Relaxed point defects in CdZnSn2O6 (P-1)

Each is one defect in a periodic cell, named by the atoms that it adds and removes. Nearby atoms may have rearranged, and its site needn't be the most stable one. Unless it was free, the lattice is the bulk crystal's, which may come from another functional.

O in place of one Sn atom (Cd8O49Sn15Zn8, charge -4), loosely relaxed in r2SCAN:
80
Lattice="-10.8493 0.0003 -0.0003 -5.3267 -9.4525 -0.0004 4.1386 -3.4335 9.8127" pbc="T T T"
Zn -11.402 -3.36 0.593
Zn -5.908 -3.336 0.569
Zn -8.605 -8.064 0.71
Zn -14.074 -8.025 0.753
O -9.773 -6.469 1.225
O -4.268 -6.34 1.193
O -7.112 -1.613 1.195
O -1.654 -1.572 1.179
O -9.576 -9.679 1.275
O -15.004 -9.62 1.339
O -12.233 -7.95 1.29
O -12.304 -4.946 1.308
O -4.094 -3.23 1.308
O -6.814 -7.925 1.359
O -6.694 -4.831 1.477
O -9.804 -3.088 1.553
Sn -8.695 -4.778 1.987
Sn -11.401 -9.574 2.212
Sn -3.258 -4.839 2.249
Sn -5.963 -9.527 2.26
Sn -11.447 -6.456 2.53
Sn -5.986 -6.406 2.541
Sn -3.358 -1.693 2.467
Sn -8.805 -1.648 2.555
O -7.803 -6.151 3.445
O -13.004 -9.735 3.534
O -7.619 -9.742 3.522
O -10.684 -8.102 3.474
O -5.286 -8.029 3.549
O -2.365 -6.218 3.506
O -10.286 -5.072 3.468
O -8.089 -3.337 3.482
O -2.606 -3.303 3.52
O -5.127 -1.492 3.487
O -4.855 -5.026 3.57
O 0.266 -1.393 3.571
Cd -0.526 -3.326 4.32
Cd -8.684 -7.951 4.376
Cd -6.068 -3.329 4.359
Cd -3.311 -8.032 4.826
Cd -8.768 -4.84 5.336
Cd -11.378 -9.634 5.39
Cd -6.051 -9.64 5.406
Cd -3.305 -4.849 5.414
O -1.468 -7.846 6.007
O -1.224 -4.826 6.134
O -12.332 -11.468 6.189
O -6.938 -11.485 6.232
O -9.304 -9.585 6.202
O -4.095 -9.618 6.199
O -9.63 -6.709 6.216
O -4.271 -6.575 6.232
O -4.474 -3.112 6.237
O 1.011 -3.082 6.233
O -7.054 -7.86 6.303
O -6.734 -4.856 6.252
Sn -0.665 -6.542 7.225
Sn -8.669 -11.227 7.284
Sn -3.239 -11.027 7.276
Sn -5.898 -6.473 7.292
Sn -8.732 -8.043 7.507
Sn -0.61 -3.379 7.487
Sn -6.121 -3.33 7.53
O 0.327 -7.985 8.442
O 0.264 -4.977 8.358
O -2.436 -3.251 8.435
O 2.934 -3.239 8.435
O -7.939 -9.691 8.456
O -7.797 -6.491 8.535
O -5.24 -4.914 8.5
O -10.359 -11.31 8.59
O -5.016 -11.304 8.597
O -2.382 -9.863 8.582
O -2.129 -6.318 8.586
O -5.646 -7.833 8.94
Zn -0.645 -9.561 9.009
Zn -3.368 -4.906 8.977
Zn 2.035 -4.823 9.008
Zn -6.131 -9.73 9.087
O -4.32 -7.993 9.635

O in place of one Sn atom (Cd8O49Sn15Zn8, charge +1, atomic moments summing to 0.9 μB), loosely relaxed in r2SCAN:
80
Lattice="-10.8493 0.0003 -0.0003 -5.3267 -9.4525 -0.0004 4.1386 -3.4335 9.8127" pbc="T T T"
Zn -5.968 -3.317 0.683
Zn -14.058 -8.026 0.77
Zn -8.646 -8.04 0.844
Zn -11.401 -3.295 0.795
O -9.723 -6.328 1.213
O -4.291 -6.333 1.221
O -7.089 -1.601 1.215
O -1.644 -1.619 1.214
O -14.995 -9.651 1.31
O -9.588 -9.649 1.346
O -12.222 -7.913 1.322
O -6.795 -7.905 1.319
O -12.323 -4.909 1.338
O -9.555 -3.212 1.303
O -4.151 -3.204 1.342
O -6.867 -4.878 1.4
Sn -11.416 -9.543 2.249
Sn -5.958 -9.533 2.224
Sn -8.703 -4.802 2.26
Sn -3.292 -4.806 2.256
Sn -11.463 -6.399 2.526
Sn -6.019 -6.404 2.535
Sn -8.798 -1.679 2.505
Sn -3.389 -1.685 2.519
O -7.607 -9.725 3.509
O -7.795 -6.172 3.544
O -2.364 -6.15 3.544
O -10.336 -5.028 3.545
O -5.159 -1.449 3.546
O -13.042 -9.742 3.568
O -5.317 -8.055 3.556
O -10.774 -8.041 3.569
O -4.899 -5.043 3.584
O -8.118 -3.296 3.586
O -2.651 -3.297 3.568
O 0.292 -1.417 3.554
Cd -8.733 -7.984 4.405
Cd -3.269 -7.978 4.445
Cd -6.059 -3.309 4.381
Cd -0.591 -3.277 4.397
Cd -6.108 -9.583 5.337
Cd -11.385 -9.66 5.383
Cd -8.819 -4.846 5.418
Cd -3.285 -4.776 5.399
O -1.62 -7.831 6.11
O -4.328 -6.653 6.056
O -9.35 -9.56 6.247
O -7.126 -7.819 6.244
O -6.749 -4.791 6.239
O -1.248 -4.826 6.225
O -6.891 -11.418 6.289
O -9.698 -6.707 6.289
O -4.481 -3.083 6.251
O 0.984 -3.034 6.283
O -12.374 -11.373 6.361
O -4.108 -9.468 6.555
Sn -6.01 -6.426 7.22
Sn -8.666 -11.192 7.298
Sn -0.638 -6.475 7.335
Sn -3.239 -11.238 7.443
O -3.918 -8.404 7.524
Sn -8.741 -8.056 7.556
Sn -0.656 -3.357 7.567
Sn -6.062 -3.33 7.576
O -5.103 -8.159 8.243
O -5.194 -4.99 8.427
O 0.267 -4.948 8.431
O -7.892 -9.666 8.477
O 0.291 -7.982 8.465
O 2.995 -3.283 8.541
O -2.478 -3.232 8.464
O -10.376 -11.271 8.615
O -7.651 -6.583 8.606
O -2.194 -6.398 8.622
O -4.971 -11.328 8.671
O -2.455 -9.896 8.817
Zn -3.366 -4.885 9.03
Zn -6.116 -9.732 9.118
Zn -0.582 -9.556 9.074
Zn 2.047 -4.896 9.079

O in place of one Sn atom (Cd8O49Sn15Zn8, charge -1, atomic moments summing to 0.9 μB), loosely relaxed in r2SCAN:
80
Lattice="-10.8493 0.0003 -0.0003 -5.3267 -9.4525 -0.0004 4.1386 -3.4335 9.8127" pbc="T T T"
Zn -5.953 -3.315 0.666
Zn -14.076 -8.017 0.781
Zn -8.65 -8.039 0.833
Zn -11.381 -3.289 0.755
O -9.717 -6.308 1.206
O -4.301 -6.33 1.211
O -7.094 -1.583 1.223
O -1.638 -1.617 1.213
O -9.591 -9.659 1.333
O -15.013 -9.649 1.303
O -12.227 -7.904 1.297
O -12.315 -4.889 1.323
O -9.551 -3.199 1.317
O -4.134 -3.189 1.33
O -6.823 -7.916 1.374
O -6.873 -4.878 1.4
Sn -5.959 -9.534 2.249
Sn -3.293 -4.8 2.245
Sn -11.419 -9.528 2.253
Sn -8.697 -4.791 2.275
Sn -11.464 -6.393 2.512
Sn -6.009 -6.402 2.547
Sn -8.79 -1.656 2.512
Sn -3.39 -1.677 2.519
O -7.606 -9.736 3.529
O -10.709 -8.02 3.483
O -2.37 -6.151 3.506
O -10.34 -5.017 3.54
O -4.92 -4.985 3.523
O -13.052 -9.708 3.552
O -5.282 -8.056 3.554
O -7.786 -6.158 3.556
O -8.121 -3.28 3.59
O -2.657 -3.29 3.559
O -5.158 -1.436 3.552
O 0.29 -1.429 3.559
Cd -8.729 -7.974 4.421
Cd -6.07 -3.292 4.413
Cd -0.613 -3.28 4.409
Cd -3.241 -7.933 4.63
Cd -11.388 -9.617 5.422
Cd -6.084 -9.571 5.356
Cd -3.32 -4.807 5.411
Cd -8.846 -4.847 5.461
O -4.359 -6.579 6.023
O -1.603 -7.919 6.128
O -9.32 -9.569 6.245
O -7.13 -7.824 6.23
O -6.772 -4.772 6.241
O -1.253 -4.822 6.199
O -6.876 -11.419 6.292
O -9.687 -6.713 6.284
O -4.47 -3.074 6.26
O 0.995 -3.026 6.298
O -12.362 -11.402 6.358
O -4.115 -9.502 6.563
Sn -5.95 -6.43 7.145
Sn -8.652 -11.19 7.305
Sn -0.721 -6.566 7.272
Sn -3.226 -11.232 7.463
O -3.894 -8.479 7.609
Sn -8.739 -8.038 7.551
Sn -0.64 -3.391 7.561
Sn -6.057 -3.336 7.581
O -5.13 -8.185 8.253
O -5.205 -4.984 8.433
O 0.269 -4.997 8.386
O -7.897 -9.659 8.482
O 0.306 -7.991 8.48
O -2.465 -3.232 8.463
O -10.375 -11.27 8.623
O -7.629 -6.58 8.586
O -2.2 -6.395 8.644
O 2.996 -3.307 8.55
O -4.993 -11.347 8.689
O -2.469 -9.911 8.776
Zn -0.648 -9.547 9.044
Zn -3.358 -4.902 9.001
Zn -6.122 -9.739 9.113
Zn 2.04 -4.924 9.054

O in place of one Sn atom (Cd8O49Sn15Zn8, charge -3, atomic moments summing to 0.9 μB), loosely relaxed in r2SCAN:
80
Lattice="-10.8493 0.0003 -0.0003 -5.3267 -9.4525 -0.0004 4.1386 -3.4335 9.8127" pbc="T T T"
Zn -5.903 -3.331 0.619
Zn -8.555 -8.042 0.689
Zn -11.383 -3.287 0.708
Zn -14.049 -8.002 0.751
O -9.705 -6.365 1.235
O -4.275 -6.321 1.188
O -7.076 -1.606 1.177
O -1.617 -1.591 1.18
O -9.532 -9.654 1.293
O -14.978 -9.628 1.3
O -12.185 -7.907 1.266
O -12.266 -4.912 1.328
O -9.572 -3.199 1.339
O -4.083 -3.214 1.309
O -6.793 -7.92 1.378
O -6.795 -4.851 1.454
Sn -11.376 -9.553 2.192
Sn -8.677 -4.815 2.221
Sn -3.25 -4.824 2.238
Sn -5.925 -9.525 2.253
Sn -11.444 -6.429 2.546
Sn -5.966 -6.409 2.543
Sn -8.759 -1.658 2.492
Sn -3.34 -1.686 2.48
O -7.572 -9.758 3.533
O -12.987 -9.722 3.492
O -10.658 -8.07 3.46
O -5.261 -8.042 3.547
O -7.759 -6.166 3.537
O -2.367 -6.202 3.5
O -10.307 -5.043 3.536
O -4.872 -4.994 3.537
O -2.604 -3.302 3.528
O -5.115 -1.47 3.487
O 0.291 -1.487 3.458
O -8.102 -3.302 3.555
Cd -8.678 -7.99 4.416
Cd -6.056 -3.298 4.395
Cd -0.564 -3.288 4.416
Cd -3.291 -8.026 4.804
Cd -11.399 -9.631 5.371
Cd -6.041 -9.635 5.409
Cd -8.826 -4.829 5.441
Cd -3.305 -4.837 5.399
O -1.474 -7.849 6.022
O -4.061 -9.669 6.1
O -9.328 -9.581 6.213
O -4.3 -6.555 6.167
O -6.774 -4.805 6.233
O -1.241 -4.825 6.174
O -4.501 -3.116 6.247
O -6.947 -11.471 6.266
O -12.344 -11.435 6.251
O -7.107 -7.865 6.281
O -9.642 -6.711 6.267
O 0.971 -3.075 6.281
Sn -5.95 -6.437 7.181
Sn -8.701 -11.224 7.285
Sn -3.268 -11.019 7.289
Sn -0.68 -6.548 7.254
Sn -8.754 -8.059 7.548
Sn -0.646 -3.386 7.546
Sn -6.138 -3.32 7.565
O 0.265 -4.987 8.381
O -2.488 -3.254 8.447
O -7.994 -9.703 8.493
O -5.468 -8.068 8.544
O 0.297 -8.002 8.465
O -5.276 -4.955 8.472
O 2.907 -3.244 8.455
O -10.395 -11.293 8.599
O -5.062 -11.305 8.628
O -7.722 -6.546 8.581
O -2.127 -6.329 8.624
O -2.514 -9.847 8.666
Zn -3.4 -4.942 8.944
Zn -0.732 -9.556 8.999
Zn 2.045 -4.864 9.003
Zn -6.25 -9.809 9.183
O -4.304 -7.926 9.236

Cd in place of one O atom (Cd9O47Sn16Zn8, charge +2), loosely relaxed in r2SCAN:
80
Lattice="-10.8493 0.0003 -0.0003 -5.3267 -9.4525 -0.0004 4.1386 -3.4335 9.8127" pbc="T T T"
Zn -10.514 -1.856 0.216
Zn -14.108 -8.093 0.761
Zn -8.678 -8.066 0.763
Cd -11.878 -4.253 0.763
Zn -6.001 -3.335 0.76
O -9.821 -6.35 1.19
O -4.345 -6.408 1.186
O -7.151 -1.665 1.222
O -1.563 -1.584 1.152
O -15.075 -9.761 1.313
O -9.581 -9.689 1.333
O -6.96 -4.929 1.317
O -4.17 -3.218 1.31
O -12.282 -7.977 1.373
O -6.863 -7.956 1.359
O -9.713 -3.208 1.395
Sn -11.412 -9.625 2.231
Sn -8.769 -4.851 2.237
Sn -3.298 -4.874 2.206
Sn -6.03 -9.527 2.348
Sn -6.065 -6.418 2.49
Sn -3.395 -1.739 2.512
Sn -11.459 -6.55 2.631
Sn -8.808 -1.735 2.658
O -7.83 -6.193 3.521
O -2.382 -6.212 3.541
O -10.397 -5.071 3.529
O -4.911 -5.066 3.497
O -2.652 -3.359 3.528
O -5.169 -1.512 3.52
O -13.031 -9.768 3.56
O -7.633 -9.835 3.579
O -10.738 -8.156 3.586
O -5.341 -8.033 3.565
O -8.125 -3.392 3.585
O 0.267 -1.434 3.609
Cd -8.681 -8.046 4.379
Cd -3.306 -8.039 4.45
Cd -6.034 -3.351 4.36
Cd -0.631 -3.315 4.425
Cd -6 -9.666 5.45
Cd -11.429 -9.634 5.408
Cd -8.776 -4.883 5.412
Cd -3.339 -4.875 5.371
O -12.365 -11.473 6.23
O -7.145 -7.908 6.217
O -9.69 -6.726 6.246
O -6.689 -4.884 6.211
O -6.926 -11.446 6.341
O -9.388 -9.626 6.276
O -3.966 -9.597 6.282
O -1.701 -7.892 6.271
O -4.213 -6.724 6.275
O -1.314 -4.862 6.258
O -4.434 -3.158 6.283
O 0.951 -3.151 6.277
Sn -6.006 -6.541 7.179
Sn -3.251 -11.236 7.303
Sn -0.607 -6.501 7.282
Sn -8.684 -11.22 7.351
Sn -8.778 -8.087 7.494
Sn -6.086 -3.344 7.476
Sn -3.312 -8.108 7.581
Sn -0.671 -3.378 7.57
O -2.47 -9.73 8.492
O -5.162 -7.974 8.458
O 0.288 -7.985 8.47
O -5.25 -4.994 8.485
O 0.142 -4.998 8.491
O 2.974 -3.321 8.454
O -2.475 -3.247 8.532
O -10.417 -11.329 8.617
O -4.969 -11.316 8.618
O -7.923 -9.628 8.561
O -7.705 -6.552 8.585
O -2.326 -6.576 8.612
Zn -6.02 -9.646 8.965
Zn -0.635 -9.606 9.041
Zn -3.342 -4.884 9.037
Zn 1.936 -4.879 9.059

Cd in place of one O atom (Cd9O47Sn16Zn8, charge +4), loosely relaxed in r2SCAN:
80
Lattice="-10.8493 0.0003 -0.0003 -5.3267 -9.4525 -0.0004 4.1386 -3.4335 9.8127" pbc="T T T"
Zn -14.122 -8.1 0.736
Zn -11.406 -3.267 0.702
Zn -8.671 -8.005 0.785
Zn -6.155 -3.305 1.022
O -9.748 -6.277 1.146
O -12.255 -8.008 1.192
O -4.352 -6.418 1.248
O -12.431 -4.891 1.166
O -4.232 -3.179 1.218
O -1.673 -1.613 1.179
O -9.611 -9.603 1.331
O -6.859 -7.923 1.337
O -7.131 -1.587 1.266
O -15.035 -9.658 1.358
O -7.022 -4.955 1.376
O -9.646 -3.188 1.417
Sn -3.373 -4.817 2.129
Sn -6.009 -9.536 2.244
Sn -11.535 -6.395 2.169
Sn -11.41 -9.525 2.272
Sn -8.813 -4.798 2.322
Sn -3.411 -1.694 2.448
Sn -6.129 -6.414 2.536
Sn -8.826 -1.653 2.567
O -7.597 -9.864 3.539
O -10.754 -7.913 3.474
O -2.347 -6.203 3.497
O -10.565 -5.038 3.522
O -4.986 -4.99 3.451
O -2.72 -3.373 3.481
O -5.143 -1.421 3.522
O -13.002 -9.705 3.596
O -5.466 -8.023 3.596
O -7.918 -6.161 3.605
O -8.179 -3.307 3.62
O 0.304 -1.336 3.602
Cd -8.632 -8.126 4.319
Cd -3.427 -8.041 4.306
Cd -6.103 -3.237 4.347
Cd -0.66 -3.132 4.272
Cd -0.582 -6.425 5.027
Cd -3.578 -4.794 5.24
Cd -11.426 -9.657 5.443
Cd -5.983 -9.582 5.436
Cd -8.646 -4.853 5.504
O -12.33 -11.468 6.22
O -6.872 -11.533 6.193
O -9.357 -9.501 6.223
O -3.882 -9.512 6.233
O -7.088 -7.798 6.219
O -4.094 -6.668 6.237
O -6.591 -4.834 6.188
O -4.46 -3.051 6.176
O 0.926 -3.181 6.281
O -1.437 -7.716 6.546
O -9.771 -6.571 6.564
Sn -8.65 -11.206 7.216
Sn -3.198 -11.172 7.25
Sn -5.934 -6.444 7.255
Sn -6.034 -3.337 7.527
Sn -8.617 -8.102 7.56
Sn -3.244 -8.032 7.564
Sn -0.577 -3.174 7.67
Sn -0.414 -6.65 8.061
O -2.459 -3.4 8.268
O -7.739 -9.757 8.366
O -2.395 -9.663 8.426
O -5.06 -7.886 8.44
O 2.987 -3.212 8.42
O -5.196 -4.938 8.455
O -10.326 -11.309 8.57
O -4.885 -11.176 8.613
O -7.685 -6.519 8.561
O 0.187 -4.825 8.558
O 0.569 -8.189 8.777
O -2.302 -6.565 8.792
Zn -5.948 -9.482 8.99
Zn 2.127 -4.799 9.038
Zn -0.636 -9.733 9.115
Zn -3.424 -4.849 9.139

Cd in place of one O atom (Cd9O47Sn16Zn8, charge -2), loosely relaxed in r2SCAN:
80
Lattice="-10.8493 0.0003 -0.0003 -5.3267 -9.4525 -0.0004 4.1386 -3.4335 9.8127" pbc="T T T"
Cd -12.395 -5.49 0.513
Zn -11.277 -3.122 0.623
Zn -14.206 -8.146 0.783
Zn -8.637 -8.08 0.756
Zn -6.121 -3.295 0.769
O -4.481 -6.529 1.184
O -9.497 -6.37 1.151
O -7.128 -1.578 1.192
O -1.679 -1.638 1.182
O -15.081 -9.772 1.3
O -9.625 -9.627 1.341
O -12.39 -7.97 1.337
O -6.836 -8.026 1.333
O -6.928 -4.946 1.323
O -9.56 -3.218 1.361
O -4.355 -3.105 1.395
Sn -11.451 -9.511 2.239
Sn -3.424 -4.8 2.21
Sn -6.002 -9.602 2.276
Sn -8.727 -4.847 2.274
Sn -6.085 -6.475 2.491
Sn -8.802 -1.706 2.546
Sn -3.446 -1.683 2.508
Sn -11.447 -6.357 2.849
O -4.988 -5.077 3.513
O -8.02 -3.313 3.52
O -2.71 -3.3 3.537
O -13.062 -9.754 3.552
O -7.621 -9.817 3.551
O -10.783 -8.097 3.647
O -5.374 -8.1 3.569
O -7.791 -6.206 3.555
O 0.277 -1.476 3.562
O -5.185 -1.393 3.562
O -2.466 -6.127 3.721
O -10.197 -4.959 3.772
Cd -8.684 -8.044 4.352
Cd -3.32 -8.022 4.4
Cd -5.997 -3.292 4.369
Cd -0.665 -3.292 4.407
Cd -11.421 -9.593 5.413
Cd -5.988 -9.599 5.413
Cd -3.333 -4.857 5.4
Cd -8.702 -4.838 5.452
O -6.878 -11.455 6.243
O -9.338 -9.578 6.233
O -7.094 -7.823 6.201
O -9.681 -6.699 6.235
O -4.219 -6.713 6.24
O -6.657 -4.807 6.215
O -4.431 -3.118 6.239
O -12.308 -11.429 6.268
O -3.948 -9.564 6.267
O -1.67 -7.844 6.268
O -1.274 -4.836 6.271
O 1.002 -3.109 6.274
Sn -5.97 -6.452 7.234
Sn -8.638 -11.214 7.26
Sn -3.216 -11.192 7.291
Sn -0.575 -6.464 7.307
Sn -3.285 -8.05 7.546
Sn -8.721 -8.031 7.456
Sn -6.048 -3.326 7.547
Sn -0.62 -3.342 7.55
O -7.718 -9.671 8.364
O 0.312 -7.995 8.432
O -2.46 -9.672 8.476
O -5.097 -7.902 8.463
O -7.713 -6.48 8.526
O 0.21 -4.951 8.493
O -5.21 -4.945 8.465
O -2.441 -3.227 8.464
O 2.991 -3.231 8.475
O -10.349 -11.265 8.589
O -4.929 -11.302 8.593
O -2.31 -6.518 8.599
Zn -3.383 -4.821 9.04
Zn 2.03 -4.812 9.031
Zn -5.824 -9.569 9.051
Zn -0.638 -9.58 9.071

Cd in place of one O atom (Cd9O47Sn16Zn8, charge +3, atomic moments summing to 0.6 μB), loosely relaxed in r2SCAN:
80
Lattice="-10.8493 0.0003 -0.0003 -5.3267 -9.4525 -0.0004 4.1386 -3.4335 9.8127" pbc="T T T"
Zn -14.123 -8.084 0.746
Zn -11.403 -3.27 0.716
Zn -8.656 -8.017 0.753
Zn -6.143 -3.297 0.995
O -9.738 -6.297 1.126
O -12.252 -8.006 1.2
O -4.358 -6.401 1.241
O -12.429 -4.888 1.166
O -1.672 -1.609 1.187
O -6.851 -7.92 1.339
O -4.235 -3.172 1.253
O -7.119 -1.579 1.264
O -15.033 -9.653 1.359
O -9.609 -9.583 1.366
O -6.997 -4.954 1.371
O -9.619 -3.187 1.381
Sn -3.371 -4.81 2.147
Sn -6.009 -9.537 2.248
Sn -11.522 -6.396 2.177
Sn -11.415 -9.512 2.297
Sn -8.798 -4.803 2.295
Sn -6.112 -6.411 2.546
Sn -3.413 -1.683 2.466
Sn -8.826 -1.664 2.557
O -2.366 -6.219 3.44
O -7.605 -9.832 3.545
O -10.813 -7.888 3.541
O -10.536 -5.031 3.464
O -4.962 -5.008 3.494
O -2.709 -3.355 3.48
O -5.146 -1.41 3.545
O -13.021 -9.717 3.591
O -5.447 -8.031 3.593
O -7.908 -6.169 3.589
O -8.151 -3.315 3.596
O 0.291 -1.366 3.584
Cd -8.688 -8.106 4.337
Cd -3.41 -8.035 4.323
Cd -0.658 -3.16 4.315
Cd -6.075 -3.251 4.364
Cd -0.713 -6.229 5.085
Cd -3.454 -4.786 5.299
Cd -11.429 -9.632 5.448
Cd -5.992 -9.579 5.426
Cd -8.653 -4.873 5.474
O -12.319 -11.462 6.228
O -6.874 -11.505 6.206
O -9.354 -9.516 6.24
O -3.895 -9.531 6.231
O -7.09 -7.801 6.222
O -4.109 -6.682 6.235
O -6.607 -4.835 6.202
O -4.447 -3.064 6.198
O 0.957 -3.182 6.263
O -1.462 -7.778 6.508
O -9.751 -6.609 6.51
Sn -8.645 -11.205 7.24
Sn -3.202 -11.187 7.249
Sn -5.932 -6.45 7.254
Sn -6.03 -3.338 7.531
Sn -8.626 -8.096 7.564
Sn -3.253 -8.047 7.557
Sn -0.593 -3.257 7.605
Sn -0.442 -6.62 7.953
O -2.457 -3.359 8.321
O -7.757 -9.741 8.392
O -2.42 -9.679 8.441
O -5.069 -7.909 8.437
O 2.996 -3.215 8.432
O -5.19 -4.943 8.454
O -10.338 -11.297 8.581
O -4.91 -11.235 8.585
O -7.677 -6.522 8.568
O 0.211 -4.845 8.584
O 0.53 -8.144 8.751
O -2.309 -6.573 8.773
Zn -5.944 -9.526 8.963
Zn 2.137 -4.811 9.037
Zn -0.643 -9.705 9.104
Zn -3.412 -4.846 9.129

Cd in place of one Sn atom (Cd9O48Sn15Zn8, charge -2), loosely relaxed in r2SCAN:
80
Lattice="-10.8493 0.0003 -0.0003 -5.3267 -9.4525 -0.0004 4.1386 -3.4335 9.8127" pbc="T T T"
Zn -8.645 -8.041 0.737
Zn -11.401 -3.297 0.744
Zn -5.972 -3.315 0.681
Zn -14.074 -8.039 0.753
O -4.314 -6.357 1.218
O -9.73 -6.339 1.189
O -7.073 -1.602 1.212
O -1.646 -1.608 1.211
O -15.003 -9.646 1.335
O -12.247 -7.931 1.323
O -6.819 -7.936 1.338
O -12.323 -4.902 1.33
O -6.892 -4.917 1.344
O -9.572 -3.207 1.328
O -4.179 -3.192 1.342
O -9.573 -9.619 1.379
Sn -8.716 -4.825 2.245
Sn -3.305 -4.806 2.228
Sn -11.405 -9.541 2.263
Sn -5.97 -9.547 2.252
Sn -11.459 -6.408 2.499
Sn -6.027 -6.413 2.512
Sn -8.794 -1.695 2.506
Sn -3.385 -1.677 2.513
O -13.031 -9.772 3.537
O -7.591 -9.755 3.546
O -10.76 -8.035 3.537
O -5.314 -8.048 3.547
O -7.785 -6.183 3.522
O -2.384 -6.172 3.494
O -10.339 -5.037 3.516
O -4.919 -5.032 3.544
O -8.082 -3.321 3.547
O -2.667 -3.3 3.522
O 0.283 -1.464 3.522
O -5.145 -1.445 3.549
Cd -8.7 -8.015 4.428
Cd -3.272 -8.014 4.418
Cd -6.039 -3.295 4.416
Cd -0.623 -3.293 4.415
Cd -11.412 -9.583 5.445
Cd -5.996 -9.599 5.408
Cd -8.79 -4.879 5.44
Cd -3.329 -4.888 5.419
O -1.82 -7.965 6.15
O -1.297 -4.659 6.102
O -9.493 -6.792 6.169
O -12.324 -11.448 6.275
O -6.885 -11.38 6.322
O -9.366 -9.611 6.26
O -4.006 -9.603 6.307
O -7.055 -7.901 6.318
O -4.269 -6.699 6.274
O -6.707 -4.848 6.254
O -4.448 -3.127 6.269
O 1.012 -3.105 6.262
Cd -0.579 -6.473 7.229
Sn -8.653 -11.206 7.318
Sn -3.237 -11.199 7.318
Sn -6.004 -6.484 7.317
Sn -0.646 -3.367 7.543
Sn -8.748 -8.073 7.568
Sn -3.298 -8.067 7.552
Sn -6.069 -3.35 7.556
O -7.878 -9.693 8.5
O -2.449 -9.693 8.494
O -5.125 -7.971 8.493
O -5.253 -4.952 8.503
O -2.482 -3.258 8.479
O 2.985 -3.228 8.501
O -10.387 -11.304 8.619
O -4.96 -11.266 8.617
O 0.404 -8.057 8.601
O -7.72 -6.527 8.619
O 0.211 -4.829 8.572
O -2.469 -6.573 8.668
Zn -6.042 -9.588 9.015
Zn -0.608 -9.587 9.03
Zn -3.404 -4.876 9.036
Zn 2.021 -4.837 9.044

Zn in place of one O atom (Cd8O47Sn16Zn9, charge +2), loosely relaxed in r2SCAN:
80
Lattice="-10.8493 0.0003 -0.0003 -5.3267 -9.4525 -0.0004 4.1386 -3.4335 9.8127" pbc="T T T"
Zn -8.657 -8.028 0.75
Zn -11.436 -3.27 0.732
Zn -14.142 -8.064 0.759
Zn -6.093 -3.312 0.927
O -9.741 -6.294 1.128
O -12.269 -8.001 1.233
O -12.457 -4.87 1.232
O -1.682 -1.607 1.217
O -4.326 -6.361 1.259
O -7.115 -1.601 1.267
O -15.028 -9.66 1.362
O -9.61 -9.584 1.411
O -6.849 -7.926 1.353
O -6.977 -4.951 1.379
O -9.65 -3.215 1.423
O -4.233 -3.2 1.381
Sn -11.516 -6.389 2.18
Sn -11.431 -9.526 2.309
Sn -5.999 -9.548 2.261
Sn -8.781 -4.819 2.312
Sn -3.355 -4.812 2.308
Sn -3.413 -1.686 2.524
Sn -6.088 -6.416 2.552
Sn -8.824 -1.677 2.571
O -2.265 -6.209 3.541
O -7.601 -9.81 3.567
O -13.043 -9.711 3.589
O -5.416 -8.049 3.591
O -10.811 -7.888 3.553
O -7.878 -6.179 3.585
O -10.509 -5.116 3.557
O -4.934 -5.089 3.589
O -8.112 -3.324 3.601
O -2.692 -3.325 3.576
O -5.162 -1.405 3.588
O 0.279 -1.407 3.586
Cd -8.688 -8.086 4.36
Cd -3.387 -7.981 4.362
Cd -5.991 -3.318 4.412
Cd -0.625 -3.217 4.38
Zn -0.594 -6.455 4.929
Cd -6.006 -9.572 5.427
Cd -11.453 -9.652 5.463
Cd -8.68 -4.831 5.46
Cd -3.065 -4.767 5.608
O -12.33 -11.474 6.245
O -3.921 -9.533 6.241
O -7.121 -7.792 6.24
O -6.661 -4.815 6.248
O -6.9 -11.445 6.263
O -9.383 -9.512 6.26
O -1.55 -7.727 6.281
O -9.8 -6.622 6.29
O -4.147 -6.646 6.26
O -4.42 -3.101 6.265
O 0.956 -3.138 6.272
Sn -8.667 -11.17 7.297
Sn -3.213 -11.177 7.274
Sn -5.958 -6.433 7.264
Sn -3.281 -8.032 7.532
Sn -8.698 -8.043 7.551
Sn -6.043 -3.324 7.565
Sn -0.631 -3.286 7.587
Sn -0.559 -6.445 7.663
O -2.394 -9.635 8.408
O -5.098 -7.913 8.436
O -2.474 -3.282 8.42
O -7.834 -9.664 8.451
O -5.218 -4.938 8.494
O 2.985 -3.189 8.476
O -10.379 -11.244 8.605
O -4.942 -11.24 8.595
O 0.387 -7.965 8.594
O -7.721 -6.501 8.573
O 0.226 -4.839 8.594
O -2.331 -6.571 8.73
Zn -5.985 -9.53 8.949
Zn -0.62 -9.579 9.122
Zn -3.419 -4.834 9.13
Zn 2.112 -4.79 9.071
